Relaxed point defects in ZnMg3Au4 (Im-3m)

Each is one defect in a periodic cell, named by the atoms that it adds and removes. Nearby atoms may have rearranged, and its site needn't be the most stable one. Unless it was free, the lattice is the bulk crystal's, which may come from another functional.

One Mg vacancy (Au32Mg23Zn8), relaxed in r2SCAN:
63
Lattice="6.474 6.474 -6.474 6.474 6.474 6.474 6.474 -6.474 6.474" pbc="T T T"
Zn 3.237 3.237 -3.237
Mg 6.474 3.237 -3.237
Mg 6.474 6.459 -3.237
Mg 9.7 6.524 -3.237
Au 4.831 1.623 -1.616
Au 8.117 1.623 -1.616
Au 8.117 4.851 -1.616
Au 11.305 4.858 -1.623
Mg 3.237 0 0
Mg 9.711 0 0
Mg 6.474 3.237 -0.028
Mg 9.711 6.474 0
Mg 12.948 9.711 0.028
Zn 12.948 0.08 0.08
Mg 9.721 3.237 0.05
Zn 12.948 6.393 0.08
Au 4.831 -1.616 1.623
Au 8.117 -1.616 1.623
Au 4.905 1.583 1.583
Au 8.043 1.583 1.583
Au 4.905 4.891 1.583
Au 8.043 4.891 1.583
Au 8.117 8.09 1.623
Au 11.305 8.097 1.616
Au 11.388 1.72 1.72
Au 14.508 1.72 1.72
Au 11.388 4.754 1.72
Au 14.508 4.754 1.72
Zn 3.237 -3.237 3.237
Mg 6.474 -3.237 3.237
Mg 6.474 -0.028 3.237
Mg 9.721 0.05 3.237
Zn 3.312 3.237 3.237
Mg 6.474 3.237 3.237
Zn 9.636 3.237 3.237
Mg 9.721 6.424 3.237
Mg 16.174 6.424 3.237
Mg 12.948 6.489 3.237
Au 11.388 1.72 4.754
Au 14.508 1.72 4.754
Au 11.388 4.754 4.754
Au 14.508 4.754 4.754
Au 8.117 -1.616 4.851
Au 11.305 -1.623 4.858
Au 4.905 1.583 4.891
Au 8.043 1.583 4.891
Au 4.905 4.891 4.891
Au 8.043 4.891 4.891
Au 8.117 8.09 4.851
Au 17.779 8.09 4.851
Zn 12.948 0.08 6.393
Mg 9.721 3.237 6.424
Mg 16.174 3.237 6.424
Zn 12.948 6.393 6.393
Mg 6.474 -3.237 6.459
Mg 9.7 -3.237 6.524
Mg 9.711 0 6.474
Mg 12.948 3.237 6.489
Au 8.117 1.623 8.09
Au 11.305 1.616 8.097
Au 8.117 4.851 8.09
Au 17.779 4.851 8.09
Mg 12.948 0.028 9.711

One Au vacancy (Au31Mg24Zn8), relaxed in r2SCAN:
63
Lattice="6.474 6.474 -6.474 6.474 6.474 6.474 6.474 -6.474 6.474" pbc="T T T"
Mg 6.505 6.505 -3.298
Zn 3.241 3.241 -3.236
Mg 6.464 3.234 -3.23
Au 1.624 1.624 -1.612
Au 4.835 1.618 -1.598
Au 8.091 1.62 -1.618
Au 4.855 4.855 -1.618
Au 8.092 4.876 -1.639
Au 8.087 8.087 -1.625
Zn 0.017 0.017 0.017
Mg 3.176 0.031 0.031
Mg 6.477 3.247 -0.007
Mg 9.708 3.244 -0.01
Zn 6.47 6.47 -0.001
Mg 9.721 6.467 0.003
Mg 9.713 9.713 0.001
Mg 3.206 3.206 0.061
Au 1.624 -1.612 1.624
Au 4.835 -1.598 1.618
Au 8.091 -1.618 1.62
Au 4.849 1.613 1.613
Au 8.092 1.618 1.618
Au 11.336 1.624 1.624
Au 11.35 4.835 1.618
Au 4.854 4.854 1.622
Au 8.094 4.855 1.617
Au 8.092 8.092 1.618
Au 11.329 8.091 1.62
Au 11.331 11.331 1.615
Zn 3.241 -3.236 3.241
Mg 6.464 -3.23 3.234
Mg 6.477 -0.007 3.247
Mg 9.708 -0.01 3.244
Mg 3.206 0.061 3.206
Zn 3.22 3.22 3.22
Mg 6.475 3.239 3.239
Zn 9.712 3.241 3.241
Mg 13.009 3.206 3.206
Mg 6.472 6.472 3.236
Mg 9.718 6.464 3.234
Mg 12.941 6.477 3.247
Au 11.35 1.618 4.835
Au 4.855 -1.618 4.855
Au 8.092 -1.639 4.876
Au 4.854 1.622 4.854
Au 8.094 1.617 4.855
Au 4.855 4.855 4.855
Au 8.089 4.857 4.857
Au 11.329 4.855 4.855
Au 14.57 4.854 4.854
Mg 6.505 -3.298 6.505
Zn 6.47 -0.001 6.47
Mg 9.721 0.003 6.467
Mg 6.472 3.236 6.472
Mg 9.718 3.234 6.464
Mg 12.941 3.247 6.477
Zn 12.947 6.47 6.47
Mg 16.184 6.472 6.472
Au 8.087 -1.625 8.087
Au 8.092 1.618 8.092
Au 11.329 1.62 8.091
Mg 9.713 0.001 9.713
Au 11.331 1.615 11.331

One Zn vacancy (Au32Mg24Zn7), relaxed in r2SCAN:
63
Lattice="6.474 6.474 -6.474 6.474 6.474 6.474 6.474 -6.474 6.474" pbc="T T T"
Au 4.961 4.961 -4.961
Mg 6.474 3.286 -3.286
Zn 3.237 3.237 -3.237
Mg 6.474 6.474 -3.153
Au 4.871 1.651 -1.651
Au 8.077 1.651 -1.651
Au 4.823 4.823 -1.603
Au 8.125 4.823 -1.603
Au 8.125 8.125 -1.603
Au 1.513 1.513 -1.513
Mg 3.321 0 0
Zn 6.474 0 0
Mg 9.627 0 0
Mg 3.188 3.188 0
Mg 6.474 3.237 0
Mg 9.76 3.188 0
Zn 6.474 6.474 0
Mg 9.711 6.474 0
Mg 9.76 9.76 0
Au 1.513 -1.513 1.513
Au 1.513 1.513 1.513
Au 11.435 1.513 1.513
Au 4.823 4.823 1.603
Au 8.125 4.823 1.603
Au 8.125 8.125 1.603
Au 4.871 -1.651 1.651
Au 8.077 -1.651 1.651
Au 4.871 1.651 1.651
Au 8.077 1.651 1.651
Au 11.297 4.871 1.651
Au 11.297 8.077 1.651
Zn 3.237 -3.237 3.237
Mg 3.188 0 3.188
Mg 6.474 0 3.237
Mg 9.76 0 3.188
Zn 3.237 3.237 3.237
Zn 9.711 3.237 3.237
Mg 12.948 3.188 3.188
Mg 6.474 6.474 3.153
Mg 12.948 6.474 3.237
Mg 6.474 -3.286 3.286
Mg 6.474 3.286 3.286
Mg 9.662 6.474 3.286
Au 4.823 -1.603 4.823
Au 8.125 -1.603 4.823
Au 4.823 1.603 4.823
Au 8.125 1.603 4.823
Au 11.345 4.823 4.823
Au 14.551 4.823 4.823
Au 11.297 1.651 4.871
Au 4.961 -4.961 4.961
Au 4.961 4.961 4.961
Au 7.987 4.961 4.961
Mg 6.474 -3.153 6.474
Zn 6.474 0 6.474
Mg 9.711 0 6.474
Mg 6.474 3.153 6.474
Mg 12.948 3.237 6.474
Mg 9.662 3.286 6.474
Au 8.125 -1.603 8.125
Au 8.125 1.603 8.125
Au 11.297 1.651 8.077
Mg 9.76 0 9.76
